Tetragonal Fr2AsOClF4 from first principles

Fr2AsOClF4 was built from Fr2AsOF5 (I4mm; itself a constructed crystal) by replacing 20% of the F by Cl in an ordered pattern.

How was it computed?
The geometry is from r2SCAN (our DFT code, 500 eV cutoff) under symmetry constraints. Single-point runs followed with the hybrid HSE06 (our DFT code). Values from PBEsol (our DFT code) and the machine-learned potential PET-MAD-S 1.6 follow a separate relaxation.

Computing times, on virtual CPUs of a shared AMD EPYC server
Method | k-points | One run
r2SCAN (our DFT code) | 6×6×6 | 70 s on 1 CPU
PBEsol (our DFT code) | 6×6×6 | 61 s on 1 CPU
r2SCAN+D3(BJ) (our DFT code) | 6×6×6 | 49 s on 1 CPU
HSE06 (our DFT code) | 3×3×3 | 71 s on 1 CPU
HSE06+BSE (VASP) | 5×5×5 | not given
PET-MAD-S 1.6 | n/a | under 1 s on 1 CPU
One run is the wall time to compute the 9-atom cell from scratch, at fixed geometry with those k-points, plus any analysis of its bands, orbitals and charges, which differs between methods. The time of a method with +BSE in its name includes its semilocal bands and screening, but not the run whose gap it borrows.

Where are the atoms?
Tetragonal, I4mm (No. 107), with a = 6.891 Å, c = 9.127 Å
O 2a (0, 0, 0.043)
Cl 2a (0, 0, 0.490)
F 8c (0.184, 0.184, 0.252)
As 2a (0, 0, 0.224)
Fr 4b (0, 1/2, 0.495)

As has 1 Cl at 2.43, 4 F at 1.81 and 1 O at 1.65 Å.

What does the calculation predict?
Property | Method and value
Band gap (eV) | r2SCAN gives 3.21, HSE06 gives 4.42, PBEsol gives 2.59
Formation energy (eV/atom) | r2SCAN gives −2.268, PBEsol gives −2.107
Volume per atom (Å³) | r2SCAN gives 24.07, PBEsol gives 23.73, PET-MAD-S 1.6 gives 22.51
Mean static permittivity | r2SCAN gives 7.9
Bulk modulus (GPa) | PBEsol gives 12
Harmonic-mean electron mass (m_e) | r2SCAN gives 0.935, PBEsol gives 0.944
Long-wavelength refractive index | r2SCAN gives 1.51, PBEsol gives 1.55
Shear modulus (GPa) | PBEsol gives 5
Debye temperature from elasticity (K) | PBEsol gives 120

In r2SCAN the valence edge is mainly O p. Excitons were added by the Bethe-Salpeter equation (HSE06+BSE, in VASP), on r2SCAN bands moved rigidly to the gap of HSE06. In tests, such excitons' binding energies lay 10 to 90% above those of published calculations. The ions are held still. In a polar crystal their screening weakens the real binding, at times severalfold if it is well under 1 eV. In HSE06+BSE, the lowest direct exciton's binding energy is 2.77 eV. The binding energy counts from the smallest direct gap, and that exciton is dark or weak.

What is known of its stability?
At 0 K, r2SCAN finds no imaginary vibration at the zone centre, though PET-MAD-S 1.6 finds a vibration that is very soft or unstable.